Relaxed structures from a DFT study of interstitial H in amorphous InGaZnO4 of low density (4.75 g/cm³)

They can include metastable forms and reference structures, such as a clean host or a free molecule. Learned potentials proposed many of the starting structures, and made any amorphous part.

A periodic cell (Ga24HIn24O96Zn24, charge -1), relaxed in r2SCAN:
169
Lattice="13.7735 0 0 0 13.7735 0 0 0 13.7735" pbc="T T T"
O 3.428 9.811 0.069
O 0.831 12.239 0.066
Ga 13.127 1.498 0.206
O 8.612 8.542 0.152
O 11.89 0.144 0.262
O 2.539 7.026 0.412
O 8.57 2.284 0.454
O 5.683 7.795 0.453
O 5.371 2.782 0.598
O 10.01 5.421 0.559
Ga 1.815 10.761 0.574
Ga 2.65 5.178 0.704
In 10.593 8.92 0.732
Zn 12.445 12.096 0.693
Zn 4.667 1.008 0.816
Ga 7.475 7.162 0.826
O 6.744 10.885 0.923
O 2.949 0.251 0.994
Zn 6.97 12.732 0.979
O 12.467 4.908 1.377
O 7.311 5.361 1.517
In 4.036 7.722 1.705
O 8.723 13.439 1.743
O 13.341 2.055 1.938
Zn 5.66 4.194 1.919
O 4.091 5.353 1.936
O 6.002 0.34 2.125
O 1.573 4.518 2.149
Ga 10.961 5.771 2.101
Zn 7.773 9.928 2.2
Ga 13.643 3.857 2.343
O 9.893 10.071 2.344
O 2.275 11.35 2.272
In 7.882 1.464 2.359
O 11.067 7.567 2.363
O 11.859 12.498 2.548
O 7.67 8.001 2.639
O 4.777 9.475 2.848
In 9.88 12.098 2.95
In 2.328 13.551 2.885
Zn 12.666 0.4 2.991
O 7.054 3.21 3.096
Zn 8.131 4.87 3.246
Ga 3.703 10.88 3.3
O 10.061 4.931 3.494
O 3.133 7.412 3.544
Zn 10.025 8.521 3.576
O 3.627 1.423 3.66
In 2.683 5.406 3.705
Ga 5.164 0.391 3.774
O 7.996 11.19 3.77
O 0.583 13.736 3.835
O 4.08 12.62 3.924
O 13.049 4.148 4.043
O 9.443 2.135 4.306
Ga 7.493 7.55 4.421
In 11.153 3.475 4.532
O 6.755 0.759 4.604
O 6.994 5.835 4.576
O 12.052 1.27 4.743
O 4.016 4.125 4.697
In 4.342 8.585 4.766
Zn 7.627 12.874 4.846
Zn 7.603 2.555 4.931
O 9.614 12.987 4.905
Ga 3.247 2.503 5.134
O 9.024 8.366 5.135
O 3.261 10.32 5.058
Ga 10.352 0.788 5.304
O 1.495 5.727 5.418
O 1.442 2.583 5.493
O 6.405 8.696 5.524
In 0.314 0.799 5.716
In 7.955 10.228 5.651
In 5.514 4.987 5.881
In 0.212 4.23 6.011
Zn 3.242 11.974 5.959
O 4.459 7.03 6.121
O 6.639 11.785 6.093
O 6.715 3.369 6.287
O 1.885 13.351 6.408
O 4.068 1.619 6.514
O 11.919 3.809 6.464
Zn 2.724 6.408 6.679
O 10.217 1.419 7.058
Zn 5.795 2.033 7.264
O 9.185 10.263 7.292
Ga 3.102 0.404 7.526
In 5.932 7.801 7.477
O 4.209 12.678 7.522
O 13.29 1.487 7.568
O 3.673 4.827 7.645
Ga 6.039 12.596 7.627
O 6.857 0.475 7.689
Ga 11.685 2.42 7.674
O 6.231 5.673 7.745
Zn 8.684 0.757 8.009
Zn 9.5 8.487 7.95
O 0.718 4.222 8.171
O 2.224 7.07 8.45
O 7.801 7.71 8.421
Zn 0.842 2.227 8.824
Ga 2.203 5.154 8.895
O 4.979 8.912 8.908
O 6.712 11.547 8.945
O 2.43 1.18 9.018
O 5.646 2.943 9.003
O 12.752 6.753 8.989
Ga 4.978 4.665 9.052
Ga 7.553 5.966 9.073
In 8.779 11.209 9.061
O 9.479 13.099 9.177
O 11.447 3.159 9.358
O 9.072 5.124 9.459
Zn 3.443 8.141 9.675
In 11.246 8.114 9.713
O 8.355 1.767 9.832
In 13.063 4.806 9.815
In 0.57 7.739 9.843
Zn 9.551 3.348 10.099
Ga 6.484 1.901 10.216
O 3.419 4.472 10.158
O 6.094 5.7 10.225
In 6.203 10.013 10.239
O 5.398 0.407 10.472
O 1.198 5.778 10.544
Zn 3.466 1.051 10.595
O 0.213 2.887 10.596
O 1.979 9.007 10.634
O 8.32 10.046 10.645
Ga 9.325 0.317 10.68
O 12.849 8.971 10.857
Zn 12.276 2.146 11.004
Zn 9.859 5.759 11.162
O 10.923 0.908 11.278
O 11.895 5.437 11.379
O 3.664 7.12 11.444
O 10.037 7.615 11.39
Ga 2.816 5.408 11.64
O 6.341 8.609 11.799
O 5.334 11.185 11.768
O 6.5 2.791 11.866
Zn 8.44 8.569 11.939
Ga 5.016 12.967 11.863
O 3.16 13.246 11.891
O 9.624 3.943 12.003
O 3.432 2.286 12.063
Zn 1.545 2.828 12.081
In 5.674 6.602 12.094
O 8.602 0.146 12.344
H 11.305 7.57 12.509
In 2.399 8.419 12.599
Ga 4.854 3.251 12.657
Ga 12.902 9.325 12.659
O 4.403 5.02 12.808
O 7.576 6.203 12.838
O 0.82 1.23 12.947
Zn 7.198 1.346 12.987
O 11.986 2.632 13.05
O 1.791 4.551 12.977
In 11.61 4.663 13.21
Ga 1.976 13.595 13.248
In 10.229 1.15 13.309
O 11.916 7.788 13.27
O 5.874 13.707 13.333
In 5.569 9.847 13.407
O 0.775 9.419 13.508
In 8.315 4.378 13.586
O 11.832 10.473 13.64

A periodic cell (Ga24HIn24O96Zn24, charge -1), relaxed in HSE06:
169
Lattice="13.7735 0 0 0 13.7735 0 0 0 13.7735" pbc="T T T"
O 3.415 9.846 0.028
O 0.823 12.23 0.044
O 8.638 8.534 0.142
O 11.866 0.155 0.246
Ga 13.106 1.501 0.229
O 8.557 2.289 0.421
O 2.533 7.052 0.433
O 5.678 7.811 0.473
O 5.371 2.771 0.577
O 10.018 5.405 0.582
Ga 1.798 10.758 0.56
In 10.6 8.942 0.733
Zn 12.417 12.109 0.684
Zn 4.637 1.002 0.772
Ga 2.571 5.212 0.752
Ga 7.468 7.18 0.814
O 6.73 10.862 0.914
O 2.92 0.252 0.996
Zn 6.946 12.708 0.952
O 12.462 4.919 1.398
O 7.305 5.37 1.499
In 4.049 7.685 1.722
O 8.67 13.441 1.765
Zn 5.655 4.212 1.86
O 4.054 5.334 1.926
O 13.322 2.059 1.957
O 5.938 0.312 2.093
Ga 10.966 5.8 2.114
O 1.525 4.547 2.19
Zn 7.786 9.941 2.198
In 7.772 1.45 2.274
O 9.904 10.101 2.335
O 2.241 11.338 2.265
Ga 13.605 3.853 2.382
O 11.081 7.595 2.356
O 11.838 12.522 2.538
O 7.681 8.011 2.634
O 4.723 9.463 2.856
In 2.326 13.544 2.882
In 9.873 12.129 2.956
Zn 12.68 0.39 3.051
O 7.09 3.205 3.063
Zn 8.133 4.883 3.225
Ga 3.65 10.864 3.307
O 10.061 4.995 3.518
O 3.164 7.373 3.56
Zn 10.053 8.567 3.578
O 3.619 1.407 3.683
In 2.664 5.395 3.734
Ga 5.142 0.362 3.76
O 8.023 11.189 3.783
O 4.052 12.601 3.91
O 0.614 13.732 3.861
O 13.025 4.141 4.083
O 9.515 2.214 4.439
Ga 7.506 7.559 4.412
O 6.757 0.749 4.531
In 11.124 3.567 4.61
O 6.995 5.848 4.56
O 3.99 4.125 4.722
O 12.104 1.221 4.81
In 4.337 8.584 4.77
Zn 7.621 2.534 4.898
Zn 7.649 12.889 4.858
O 9.622 13.042 4.889
O 9.034 8.371 5.129
O 3.234 10.298 5.067
Ga 3.242 2.489 5.153
Ga 10.396 0.811 5.352
O 1.484 5.718 5.44
O 1.438 2.569 5.518
O 6.408 8.694 5.513
In 7.943 10.229 5.644
In 0.316 0.783 5.747
In 5.526 4.99 5.851
In 0.224 4.215 6.043
Zn 3.187 11.933 5.999
O 4.464 7.044 6.126
O 6.651 11.791 6.085
O 6.676 3.347 6.224
O 4.051 1.599 6.532
O 11.939 3.817 6.513
O 1.858 13.32 6.457
Zn 2.728 6.415 6.691
O 10.254 1.383 7.121
Zn 5.797 2.025 7.248
O 9.192 10.271 7.261
Ga 3.097 0.379 7.542
In 5.945 7.788 7.47
O 4.208 12.657 7.522
O 13.307 1.49 7.599
Ga 6.039 12.582 7.622
O 6.867 0.459 7.666
Ga 11.704 2.413 7.711
O 3.67 4.852 7.661
O 6.239 5.659 7.707
Zn 9.541 8.464 7.837
Zn 8.696 0.72 8.037
O 0.732 4.232 8.199
O 7.843 7.672 8.328
O 2.216 7.083 8.459
Zn 0.852 2.225 8.855
Ga 2.213 5.172 8.916
O 5.015 8.88 8.921
O 6.718 11.513 8.92
O 2.432 1.161 9.028
O 5.667 2.949 8.984
Ga 4.99 4.669 9.037
Ga 7.582 5.95 9.014
O 12.757 6.756 9.029
In 8.78 11.167 9.038
O 9.468 13.05 9.205
O 11.462 3.168 9.382
O 9.08 5.096 9.433
Zn 3.442 8.153 9.674
In 11.259 8.157 9.679
O 8.352 1.732 9.847
In 13.094 4.813 9.841
In 0.575 7.743 9.855
Zn 9.544 3.326 10.106
Ga 6.476 1.885 10.192
O 3.443 4.496 10.161
O 6.12 5.73 10.172
In 6.207 10.013 10.247
O 5.39 0.393 10.459
Zn 3.46 1.04 10.607
O 0.223 2.897 10.62
O 1.222 5.793 10.562
O 1.977 9.003 10.642
O 8.316 10.027 10.623
Ga 9.333 0.283 10.691
O 12.851 9.001 10.837
Zn 12.273 2.169 11.02
Zn 9.922 5.747 11.104
O 10.91 0.931 11.275
O 10.059 7.609 11.337
O 11.926 5.399 11.411
O 3.676 7.143 11.464
Ga 2.863 5.421 11.654
O 6.489 2.766 11.835
O 6.342 8.617 11.81
O 5.337 11.18 11.761
Ga 5.005 12.957 11.85
Zn 8.466 8.561 11.93
O 3.154 13.248 11.905
O 9.62 3.962 12.001
In 5.704 6.607 12.043
O 3.434 2.292 12.061
Zn 1.549 2.835 12.112
O 8.621 0.122 12.356
H 11.277 7.604 12.478
Ga 4.864 3.254 12.636
In 2.402 8.43 12.604
Ga 12.895 9.34 12.641
O 4.473 5.028 12.752
O 7.572 6.216 12.844
Zn 7.204 1.332 12.941
O 0.807 1.244 12.981
O 1.838 4.566 12.988
O 11.97 2.638 13.074
In 11.604 4.661 13.235
O 11.886 7.82 13.239
Ga 1.952 13.593 13.248
In 10.224 1.167 13.295
O 5.872 13.702 13.308
In 5.549 9.839 13.403
O 0.765 9.412 13.496
In 8.331 4.404 13.578
O 11.825 10.481 13.627
